Relaxed point defects in Al2S2Se (Cc)

Each is one defect in a periodic cell, named by the atoms that it adds and removes. Nearby atoms may have rearranged, and its site needn't be the most stable one. Unless it was free, the lattice is the bulk crystal's, which may come from another functional.

Cl in place of one S atom (Al20ClS19Se10, charge -1), loosely relaxed in r2SCAN+rVV10:
50
Lattice="-7.6583 0 -6.0284 5.6665 -9.8596 0.0095 -9.3413 -3.2865 6" pbc="T T T"
Al -1.837 -9.326 -3.92
Al -7.624 -5.925 -3.798
Al -9.503 -2.784 -3.774
Al -3.742 -6.118 -3.563
S -3.771 -10.403 -3.181
S -5.777 -7.087 -3.053
S -3.764 -3.853 -3.119
Se -1.807 -7.225 -2.943
Se -7.617 -3.811 -2.916
S -5.782 -0.605 -2.926
Al -11.908 -3.837 -1.066
Al -14.537 -3.885 -1.018
Al -3.937 -10.509 -0.876
Al -9.508 -7.125 -0.854
Al -3.751 -3.838 -0.836
Al 0.06 -3.631 -0.751
Al -11.254 -10.403 -0.653
Al -0.129 -10.384 -0.661
Al -5.703 -7.033 -0.737
Al 1.909 -6.98 -0.632
S -11.004 -12.626 -0.196
S -5.645 -2.748 -0.152
Se 1.881 -9.28 -0.149
S -5.674 -9.231 -0.071
S -11.347 -6.035 -0.145
S -7.632 -6.023 -0.084
Se -3.698 -6.049 -0.139
Se -9.947 -2.785 -0.15
S -1.913 -2.722 -0.057
Se -9.364 -9.246 0.016
S 0.025 -5.883 -0.05
S -2.064 -9.484 0.056
S -13.168 -9.375 0.113
Se -15.048 -5.934 0.057
Cl -7.818 -12.134 0.798
Al -11.29 -5.935 2.124
Al -5.645 -2.818 2.14
Al -5.605 -9.191 2.24
Al -7.537 -6.054 2.218
Al -1.835 -9.444 2.367
S -3.74 -3.929 2.685
S -7.588 -3.838 2.738
S -1.788 -7.176 2.869
S -9.445 -7.077 2.95
Al -7.491 -12.551 2.973
S -3.803 -10.354 3.045
Se -5.58 -7.017 3.003
Se 0.1 -10.531 3.064
S -7.428 -10.225 3.136
Se -11.16 -3.867 3.112

Cl in place of one S atom (Al20ClS19Se10, charge -3), relaxed in r2SCAN+rVV10:
50
Lattice="-7.6583 0 -6.0284 5.6665 -9.8596 0.0095 -9.3413 -3.2865 6" pbc="T T T"
Se -5.711 -2.945 -5.684
Al -1.657 -9.517 -4.065
Al -7.6 -5.982 -3.923
Al -3.72 -6.149 -3.813
Al -9.56 -2.874 -3.717
S -3.652 -10.506 -3.181
Se -1.891 -7.347 -3.112
S -5.713 -6.988 -3.066
S -3.575 -3.95 -3.121
Se -7.739 -3.971 -2.829
S -5.58 -0.533 -2.763
Al -3.757 -10.461 -0.905
Al -9.369 -7.21 -0.922
Al 1.886 -7.066 -0.806
Al -5.644 -7.004 -0.772
Al -3.707 -3.865 -0.845
Al 0.113 -3.716 -0.775
Al -11.33 -3.764 -0.713
Al 0.069 -10.373 -0.496
S -5.635 -9.263 -0.232
S -0.027 -5.965 -0.19
S -5.513 -2.738 -0.192
Se -9.511 -9.363 -0.082
S -1.953 -9.332 -0.1
S -13.394 -9.028 -0.054
S -7.587 -6.17 -0.071
S -11.179 -6.009 -0.134
Se -3.711 -6.016 0.018
Al -15.333 -3.926 -0.03
S -1.868 -2.797 -0.001
Se -9.439 -2.672 0.113
S -13.223 -2.852 0.174
Se 1.759 -9.065 0.338
Al -5.692 -9.14 2.066
Al -6.067 -3.255 2.125
Al -1.842 -9.46 2.182
Al -11.104 -6.043 2.163
Al -7.256 -5.512 2.307
Al -7.387 -12.733 2.425
Se -0.083 -10.777 2.809
S -3.864 -10.244 2.845
S -1.726 -7.244 2.811
S -7.4 -10.457 2.918
S -9.198 -6.976 2.93
Se -5.629 -7.099 3.07
Se -11.173 -3.964 3.139
S -3.84 -3.779 3.059
S -7.752 -3.772 3.767
Al -3.894 -10.039 5.113
Cl -4.523 -12.027 5.548

Cl in place of one S atom (Al20ClS19Se10, charge -2, atomic moments summing to 0.4 μB), loosely relaxed in r2SCAN+rVV10:
50
Lattice="-7.6583 0 -6.0284 5.6665 -9.8596 0.0095 -9.3413 -3.2865 6" pbc="T T T"
Al -1.734 -9.506 -4.241
Al -7.573 -6.021 -3.868
Al -3.75 -6.142 -3.788
Al -9.531 -2.795 -3.711
S -3.733 -10.459 -3.175
Se -7.522 -3.814 -3.171
Se -1.915 -7.377 -3.14
S -3.704 -3.906 -3.138
S -5.709 -7.028 -3.024
S -5.596 -0.615 -2.943
Al -3.808 -10.488 -0.907
Al -11.522 -10.097 -0.848
Al -9.3 -7.185 -0.846
Al -3.778 -3.886 -0.841
Al -0.005 -10.377 -0.712
Al 1.973 -7.159 -0.742
Al -5.697 -7.014 -0.697
Al -11.272 -3.812 -0.694
Al -0.096 -3.801 -0.613
Al -15.417 -3.358 -0.51
S -5.642 -9.296 -0.18
S -1.974 -9.399 -0.083
S -11.201 -6.052 -0.138
Se -3.672 -6.045 -0.058
S 0.013 -6.022 -0.123
S -5.61 -2.748 -0.08
Se -9.528 -9.319 0.029
S -13.406 -8.976 -0.049
S -7.578 -6.091 -0.001
Se -9.323 -2.763 -0.034
S -1.992 -2.721 -0.001
S -13.141 -2.832 0.071
Se 1.537 -9.127 0.419
Al -5.634 -9.28 2.105
Al -1.792 -9.405 2.206
Al -11.167 -6.077 2.153
Al -5.673 -2.796 2.228
Al -7.374 -12.772 2.334
S -3.769 -10.311 2.892
S -1.741 -7.187 2.868
Se -5.436 -7.13 2.892
S -7.376 -10.518 2.963
S -9.391 -7.21 3.05
S -3.777 -3.854 3.013
S -7.521 -3.795 2.975
Se -11.122 -3.966 3.053
Se -0.013 -10.534 3.154
Al -7.431 -6.015 3.259
Cl -4.884 -11.987 5.521
Se -7.464 -5.88 5.726

Cl in place of one S atom (Al20ClS19Se10, atomic moments summing to 0.4 μB), loosely relaxed in r2SCAN+rVV10:
50
Lattice="-7.6583 0 -6.0284 5.6665 -9.8596 0.0095 -9.3413 -3.2865 6" pbc="T T T"
Al -7.623 -5.911 -3.866
Al -1.871 -9.253 -3.793
Al -3.794 -6.099 -3.695
Al -9.486 -2.791 -3.75
S -3.767 -10.401 -3.148
S -5.777 -7.072 -3.087
S -3.767 -3.869 -3.077
Se -1.877 -7.123 -2.918
Se -7.636 -3.844 -2.868
S -5.749 -0.572 -2.931
Al 1.939 -9.398 -2.639
Al -3.839 -10.439 -0.86
Al -9.452 -7.167 -0.878
Al -5.678 -7.057 -0.77
Al 1.837 -6.929 -0.796
Al -3.748 -3.896 -0.791
Al -11.365 -3.769 -0.759
Al 0.109 -3.466 -0.802
Al -11.304 -10.329 -0.72
Al -0.141 -10.403 -0.605
Se 1.907 -9.252 -0.166
Cl -13.322 -2.944 -0.2
S -11.294 -12.526 -0.067
S -5.676 -9.285 -0.137
S -7.607 -6.056 -0.096
S -11.284 -6.01 -0.145
S 0.012 -5.832 -0.118
S -5.628 -2.761 -0.097
S -13.233 -9.319 -0.002
Se -9.353 -9.316 -0.031
S -2.017 -9.314 -0.004
Se -9.49 -2.682 0.043
S -1.952 -2.731 -0.011
Se -3.78 -6.037 0.058
Se -14.933 -6.065 0.238
Al -5.625 -9.276 2.166
Al -7.525 -6.135 2.194
Al -11.264 -6.033 2.159
Al -5.633 -2.744 2.2
Al -1.86 -9.369 2.31
S -7.498 -3.911 2.795
S -7.472 -10.43 2.93
Se 0.128 -10.392 2.904
S -9.43 -7.191 2.902
S -1.803 -7.13 2.86
Se -11.081 -3.863 2.921
S -3.788 -10.379 2.998
S -3.764 -3.806 2.968
Se -5.65 -7.164 3.077
Al -8 -4.294 4.986

Cl in place of one S atom (Al20ClS19Se10, charge +1), loosely relaxed in r2SCAN+rVV10:
50
Lattice="-7.6583 0 -6.0284 5.6665 -9.8596 0.0095 -9.3413 -3.2865 6" pbc="T T T"
Al -1.869 -9.259 -3.794
Al -7.636 -5.947 -3.804
Al -9.483 -2.778 -3.768
Al -3.807 -6.104 -3.677
S -3.776 -10.393 -3.165
S -5.783 -7.09 -3.057
S -3.821 -3.853 -3.11
Se -1.881 -7.128 -2.925
Se -7.616 -3.83 -2.919
S -5.745 -0.574 -2.933
Al 1.93 -9.388 -2.611
Al -3.83 -10.417 -0.87
Al -9.445 -7.189 -0.844
Al 1.864 -6.971 -0.777
Al -3.793 -3.896 -0.819
Al -11.257 -3.825 -0.799
Al -11.301 -10.322 -0.715
Al -5.685 -7.058 -0.739
Al -0.02 -3.724 -0.734
Al -0.152 -10.401 -0.601
Cl -13.268 -2.898 -0.171
S -11.233 -12.553 -0.098
S -5.676 -9.29 -0.123
Se 1.918 -9.288 -0.146
S -7.617 -6.05 -0.05
S -11.301 -6.029 -0.141
S -0.018 -5.958 -0.075
S -5.661 -2.765 -0.099
S -13.237 -9.327 0.012
Se -9.353 -9.329 0.01
S -2.014 -9.291 0
Se -9.45 -2.674 0.023
S -1.966 -2.736 -0.048
Se -15.121 -5.993 0.08
Se -3.773 -6.027 0.051
Al -5.624 -9.28 2.18
Al -7.51 -6.13 2.244
Al -11.309 -6.01 2.17
Al -5.63 -2.72 2.184
Al -1.872 -9.371 2.312
Se 0.119 -10.388 2.925
S -1.826 -7.136 2.896
S -7.492 -3.877 2.85
Se -11.098 -3.824 2.861
S -3.762 -3.805 2.949
S -7.483 -10.421 2.952
S -3.791 -10.389 3.009
S -9.454 -7.111 2.963
Se -5.633 -7.163 3.09
Al -7.521 -3.937 5.11

Cl in place of one S atom (Al20ClS19Se10, charge +1), relaxed in HSE06:
50
Lattice="-7.6583 0 -6.0284 5.6665 -9.8596 0.0095 -9.3413 -3.2865 6" pbc="T T T"
Al -1.87 -9.262 -3.792
Al -7.636 -5.949 -3.801
Al -9.484 -2.785 -3.763
Al -3.81 -6.107 -3.669
S -3.769 -10.404 -3.16
S -5.785 -7.085 -3.052
S -3.813 -3.858 -3.108
Se -1.888 -7.132 -2.927
Se -7.614 -3.832 -2.926
S -5.746 -0.569 -2.929
Al 1.933 -9.393 -2.613
Al -3.833 -10.414 -0.868
Al -9.445 -7.18 -0.843
Al 1.868 -6.963 -0.772
Al -3.789 -3.897 -0.818
Al -11.248 -3.825 -0.8
Al -11.303 -10.32 -0.717
Al -5.685 -7.056 -0.734
Al -0.019 -3.719 -0.732
Al -0.163 -10.407 -0.607
Se 1.895 -9.283 -0.154
Cl -13.267 -2.923 -0.185
S -11.23 -12.548 -0.095
S -5.671 -9.285 -0.113
S -11.297 -6.022 -0.134
S -0.01 -5.948 -0.07
S -5.654 -2.763 -0.093
S -13.234 -9.333 0.022
Se -9.371 -9.314 0.011
S -2.016 -9.3 0.008
S -7.615 -6.053 -0.049
Se -3.777 -6.024 0.046
Se -9.445 -2.671 0.018
S -1.964 -2.746 -0.041
Se -15.122 -5.989 0.072
Al -5.625 -9.28 2.186
Al -7.512 -6.135 2.246
Al -11.307 -6.009 2.173
Al -5.628 -2.719 2.187
Al -1.873 -9.371 2.317
S -7.49 -3.883 2.839
Se -11.097 -3.815 2.825
Se 0.118 -10.384 2.905
S -1.822 -7.138 2.898
S -3.761 -3.805 2.948
S -7.476 -10.426 2.964
S -3.792 -10.385 3.008
S -9.455 -7.106 2.967
Se -5.635 -7.164 3.086
Al -7.529 -3.938 5.097

Cl in place of one S atom (Al20ClS19Se10, atomic moments summing to 0.4 μB), loosely relaxed in HSE06:
50
Lattice="-7.6583 0 -6.0284 5.6665 -9.8596 0.0095 -9.3413 -3.2865 6" pbc="T T T"
Al -7.622 -5.915 -3.862
Al -1.873 -9.259 -3.786
Al -3.796 -6.099 -3.688
Al -9.486 -2.8 -3.745
S -3.763 -10.413 -3.142
S -5.776 -7.069 -3.084
S -3.763 -3.869 -3.079
Se -1.888 -7.131 -2.918
Se -7.637 -3.849 -2.868
S -5.746 -0.568 -2.925
Al 1.945 -9.404 -2.643
Al -3.834 -10.437 -0.856
Al -9.453 -7.154 -0.877
Al -5.676 -7.059 -0.769
Al 1.84 -6.92 -0.789
Al -3.745 -3.898 -0.792
Al -11.35 -3.761 -0.753
Al 0.104 -3.466 -0.807
Al -11.308 -10.322 -0.722
Al -0.151 -10.408 -0.608
Se 1.883 -9.246 -0.176
Cl -13.297 -2.96 -0.197
S -11.298 -12.515 -0.059
S -5.668 -9.283 -0.131
S -7.602 -6.061 -0.098
S -11.281 -5.999 -0.136
S 0.017 -5.831 -0.109
S -5.619 -2.758 -0.089
S -13.232 -9.32 0.007
Se -9.37 -9.297 -0.034
S -2.015 -9.314 0.004
Se -9.468 -2.682 0.033
S -1.948 -2.744 -0.007
Se -3.784 -6.036 0.054
Se -14.942 -6.047 0.214
Al -5.626 -9.278 2.169
Al -7.531 -6.142 2.192
Al -11.258 -6.033 2.164
Al -5.627 -2.745 2.207
Al -1.866 -9.371 2.312
S -7.496 -3.918 2.785
S -7.464 -10.436 2.945
Se 0.126 -10.386 2.875
S -9.431 -7.196 2.901
S -1.799 -7.135 2.864
Se -11.068 -3.858 2.901
S -3.791 -10.378 2.999
S -3.759 -3.806 2.973
Se -5.658 -7.166 3.071
Al -8.051 -4.295 4.962

Cl in place of one S atom (Al20ClS19Se10, charge -1), relaxed in HSE06:
50
Lattice="-7.6583 0 -6.0284 5.6665 -9.8596 0.0095 -9.3413 -3.2865 6" pbc="T T T"
Al -1.836 -9.323 -3.927
Al -7.624 -5.924 -3.794
Al -9.503 -2.789 -3.77
Al -3.748 -6.117 -3.575
S -3.758 -10.413 -3.177
S -3.755 -3.86 -3.114
S -5.776 -7.074 -3.046
Se -1.831 -7.23 -2.944
Se -7.622 -3.813 -2.911
S -5.784 -0.594 -2.924
Al -11.908 -3.827 -1.072
Al -14.527 -3.896 -1.015
Al -3.939 -10.514 -0.876
Al -9.507 -7.121 -0.85
Al -3.743 -3.84 -0.836
Al -11.251 -10.41 -0.652
Al -0.137 -10.38 -0.662
Al -5.698 -7.03 -0.732
Al 0.058 -3.632 -0.75
Al 1.915 -6.979 -0.63
S -11.005 -12.628 -0.198
Se 1.863 -9.274 -0.163
S -5.635 -2.742 -0.163
S -5.664 -9.226 -0.065
S -11.34 -6.016 -0.147
S -7.629 -6.029 -0.083
Se -3.708 -6.039 -0.126
Se -9.953 -2.79 -0.15
Se -9.369 -9.244 0.004
S 0.036 -5.878 -0.042
S -1.909 -2.728 -0.05
S -2.069 -9.491 0.065
S -13.161 -9.38 0.112
Se -15.059 -5.931 0.061
Cl -7.822 -12.124 0.801
Al -11.285 -5.941 2.122
Al -5.648 -2.818 2.12
Al -5.606 -9.187 2.243
Al -7.533 -6.057 2.219
Al -1.842 -9.445 2.37
S -3.749 -3.917 2.68
S -7.573 -3.847 2.747
S -1.78 -7.182 2.878
Al -7.49 -12.556 2.963
Se 0.085 -10.54 3.043
S -9.44 -7.07 2.952
Se -5.581 -7.012 3
S -3.807 -10.347 3.051
S -7.421 -10.236 3.142
Se -11.165 -3.875 3.103
